Relaxed crystal structures

ZnZr4N3 (P63/mmc), relaxed in r2SCAN:
{"group": "P6_3/mmc", "cell": {"a": 3.258, "c": 24.582}, "sites": [["Zn", "2c", "1/3", "2/3", 0.25], ["Zr", "4e", 0, 0, 0.1584], ["Zr", "4f", "1/3", "2/3", 0.0554], ["N", "2a", 0, 0, 0], ["N", "4f", "1/3", "2/3", 0.6074]]}

Zn3MoN4 (Pmn21), relaxed in r2SCANh:
{"group": "Pmn2_1", "cell": {"a": 6.496, "b": 5.62, "c": 5.286}, "sites": [["Zn", "2a", 0, 0.1666, 0], ["Zn", "4b", 0.2485, 0.3323, 0.4989], ["Mo", "2a", 0, 0.8299, 0.4996], ["N", "2a", 0, 0.1417, 0.6151], ["N", "2a", 0, 0.8287, 0.1511], ["N", "4b", 0.2359, 0.6741, 0.6148]]}

ZnHfN2 (P3m1), relaxed in r2SCAN:
{"group": "P3m1", "cell": {"a": 3.246, "c": 5.281}, "sites": [["Zn", "1a", 0, 0, 0], ["Hf", "1b", "1/3", "2/3", 0.4493], ["N", "1a", 0, 0, 0.6345], ["N", "1c", "2/3", "1/3", 0.1946]]}

Zn2VN3 (Cmc21), relaxed in r2SCAN:
{"group": "Cmc2_1", "cell": {"a": 9.475, "b": 5.555, "c": 5.225}, "sites": [["Zn", "8b", 0.1665, 0.1642, 0], ["V", "4a", 0, 0.337, 0.4885], ["N", "4a", 0, 0.3548, 0.8453], ["N", "8b", 0.1524, 0.1803, 0.3869]]}
